Relaxed structures from a DFT study of these cases:
- the reaction Hf* + 4 F* → Hf vacancy + HfF4(g) at a top Hf atom (originally bonded to 6 F) on HfF4(100)
- the reaction Hf* + 4 F* + 2 PEt3(g) → Hf vacancy + HfF4(PEt3)2(g) at a top Hf atom (originally bonded to 6 F) on HfF4(100)
- the etch reaction HfF4(s) + 2 PEt3(g) → HfF4(PEt3)2(g) of bulk HfF4 (C2/c)
- a top Hf atom (originally bonded to 6 F) carrying 1 PEt3 on HfF4(100)

They can include metastable forms and reference structures, such as a clean host or a free molecule. Learned potentials proposed many of the starting structures, and made any amorphous part.

A molecule (C12F4H30HfP2), relaxed in r2SCAN+rVV10:
49
C12F4H30HfP2
Hf 1.907 1.097 -0.381
F 3.483 0.98 0.716
F 0.797 2.214 0.78
F 2.372 2.412 -1.703
F 2.168 -0.507 -1.472
P 1.032 -0.883 1.463
C 1.634 -0.479 3.15
C 0.937 0.737 3.756
C -0.763 -1.212 1.685
C -1.158 -2.161 2.812
C 1.749 -2.54 1.142
C 3.268 -2.504 0.988
H 2.702 -0.28 3.042
H 1.528 -1.361 3.79
H 1.375 0.979 4.726
H 1.034 1.607 3.107
H -0.128 0.554 3.912
H -1.238 -0.235 1.815
H -1.113 -1.594 0.721
H -0.724 -3.152 2.675
H -2.242 -2.279 2.849
H -0.835 -1.785 3.784
H 1.456 -3.223 1.945
H 1.288 -2.903 0.218
H 3.561 -1.848 0.17
H 3.754 -2.148 1.897
H 3.649 -3.504 0.778
P -0.549 1.029 -1.837
C -2.195 1.021 -1.021
C -2.398 2.213 -0.09
C -0.571 2.553 -2.865
C -1.803 2.785 -3.731
C -0.667 -0.337 -3.054
C -0.739 -1.708 -2.386
H -2.266 0.088 -0.458
H -2.972 0.981 -1.792
H -3.351 2.133 0.435
H -1.595 2.278 0.646
H -2.406 3.153 -0.645
H -0.411 3.386 -2.176
H 0.34 2.505 -3.469
H -1.967 1.968 -4.434
H -1.686 3.7 -4.316
H -2.706 2.896 -3.129
H -1.527 -0.178 -3.71
H 0.236 -0.271 -3.667
H 0.125 -1.857 -1.737
H -1.65 -1.82 -1.795
H -0.737 -2.501 -3.135

A molecule (C12F4H30HfP2), relaxed in r2SCAN+rVV10:
49
C12F4H30HfP2
Hf 1.23 1.413 0.027
F -0.418 1.898 0.945
F 1.471 2.938 -1.117
F 2.54 1.842 1.368
F 2.214 0.066 -0.994
P 0.986 -0.814 1.814
C 1.243 -0.203 3.528
C 0.091 0.642 4.063
C 2.32 -2.062 1.636
C 3.719 -1.455 1.678
C -0.523 -1.864 1.934
C -1.81 -1.127 1.575
H 1.431 -1.067 4.176
H 2.157 0.394 3.495
H 0.352 1.062 5.036
H -0.813 0.046 4.196
H -0.143 1.465 3.387
H 2.156 -2.554 0.672
H 2.193 -2.822 2.414
H 3.839 -0.701 0.9
H 4.472 -2.228 1.521
H 3.924 -0.983 2.639
H -0.573 -2.286 2.944
H -0.37 -2.704 1.251
H -1.981 -0.266 2.219
H -2.673 -1.792 1.653
H -1.761 -0.749 0.554
P -0.558 0.611 -2.093
C -2.397 0.535 -1.992
C -3.019 1.572 -1.06
C -0.12 -1.021 -2.812
C -0.165 -2.163 -1.805
C -0.228 1.709 -3.532
C -0.81 3.112 -3.406
H -2.795 0.618 -3.009
H -2.644 -0.472 -1.645
H -2.805 2.589 -1.387
H -2.626 1.474 -0.049
H -4.104 1.452 -1.027
H -0.779 -1.215 -3.664
H 0.896 -0.91 -3.198
H 0.11 -3.108 -2.276
H -1.16 -2.289 -1.372
H 0.54 -1.973 -0.995
H -0.607 1.21 -4.431
H 0.86 1.76 -3.617
H -0.483 3.731 -4.243
H -0.478 3.593 -2.486
H -1.901 3.095 -3.418
